Relaxed structures: P63/mmc Zr(10-10) on P4/nmm Ba2OTe(001)

3 cells of Zr(10-10) on 2 of Ba2OTe(001), with [0001] along [100]; the film is strained by +3.9% and −1.9% in the plane and −1.1% along its normal. The learned potential PET-MAD placed the film on the substrate, for up to three pairs of terminations. DFT then relaxed up to 6 Å on each side of the interface, with the rest of the substrate held and the rest of the film rigid, and the same atoms of each slab alone.

The interface (Ba16O8Te8Zr30), relaxed in r2SCAN+rVV10:
62
Lattice="5.0417 0 0 0 10.0835 0 0 0 44.8" pbc="T T F"
Ba 0.003 2.524 6.956
Ba 0.003 7.565 6.956
Te 2.523 0.003 7.278
Te 2.523 5.045 7.278
O 0.005 2.526 9.336
O 0.005 7.567 9.336
Ba 5.036 0 10.242
Ba 2.514 2.521 10.238
Ba 5.036 5.042 10.242
Ba 2.514 7.563 10.238
O 2.521 0 11.118
O 2.521 5.042 11.118
Te 0 2.521 13.203
Te 0 7.563 13.203
Ba 2.521 0 13.557
Ba 2.521 5.042 13.557
Ba 0 2.521 16.872
Ba 0 7.563 16.872
Te 2.521 0 17.226
Te 2.521 5.042 17.226
O 0 2.521 19.31
O 0 7.563 19.31
Ba 2.52 2.523 20.206
Ba 5.04 5.052 20.185
Ba 2.52 7.565 20.168
Ba 5.04 10.075 20.184
O 2.518 0.027 21.055
O 2.518 5.021 21.055
Te 5.038 7.568 23.026
Te 5.038 2.525 23.521
Ba 2.517 5.155 23.536
Ba 2.517 9.977 23.535
Zr 5.037 7.559 26.018
Zr 5.037 0.945 26.255
Zr 5.037 4.116 26.259
Zr 2.516 2.526 27.142
Zr 2.516 5.918 27.082
Zr 2.516 9.219 27.083
Zr 5.037 5.907 28.944
Zr 5.036 9.234 28.942
Zr 5.036 2.529 28.993
Zr 2.515 0.842 29.812
Zr 2.515 4.216 29.812
Zr 2.515 7.572 29.835
Zr 5.037 0.847 31.737
Zr 5.037 4.209 31.737
Zr 5.037 7.57 31.737
Zr 2.515 2.532 32.591
Zr 2.515 5.894 32.591
Zr 2.515 9.255 32.591
Zr 5.035 2.521 34.529
Zr 5.035 5.883 34.529
Zr 5.035 9.244 34.529
Zr 2.512 0.843 35.286
Zr 2.512 4.204 35.286
Zr 2.512 7.565 35.286
Zr 5.041 0.833 37.18
Zr 5.041 4.194 37.18
Zr 5.041 7.555 37.18
Zr 2.523 2.518 37.871
Zr 2.523 5.879 37.871
Zr 2.523 9.24 37.871

The strained slab of P63/mmc Zr(10-10) alone (Zr30), relaxed in r2SCAN+rVV10:
30
Lattice="5.0417 0 0 0 10.0835 0 0 0 25.6" pbc="T T F"
Zr 5.041 0.851 6.902
Zr 5.041 4.212 6.902
Zr 5.041 7.574 6.902
Zr 2.519 2.532 7.716
Zr 2.519 5.893 7.716
Zr 2.519 9.254 7.716
Zr 5.039 2.532 9.616
Zr 5.039 5.893 9.616
Zr 5.039 9.254 9.616
Zr 2.518 0.852 10.443
Zr 2.518 4.214 10.443
Zr 2.518 7.575 10.443
Zr 5.04 0.851 12.373
Zr 5.04 4.212 12.373
Zr 5.04 7.573 12.373
Zr 2.518 2.535 13.226
Zr 2.518 5.897 13.226
Zr 2.518 9.258 13.226
Zr 5.038 2.525 15.165
Zr 5.038 5.886 15.165
Zr 5.038 9.247 15.165
Zr 2.515 0.846 15.922
Zr 2.515 4.207 15.922
Zr 2.515 7.569 15.922
Zr 0.002 0.836 17.816
Zr 0.002 4.197 17.816
Zr 0.002 7.558 17.816
Zr 2.525 2.521 18.507
Zr 2.525 5.882 18.507
Zr 2.525 9.243 18.507
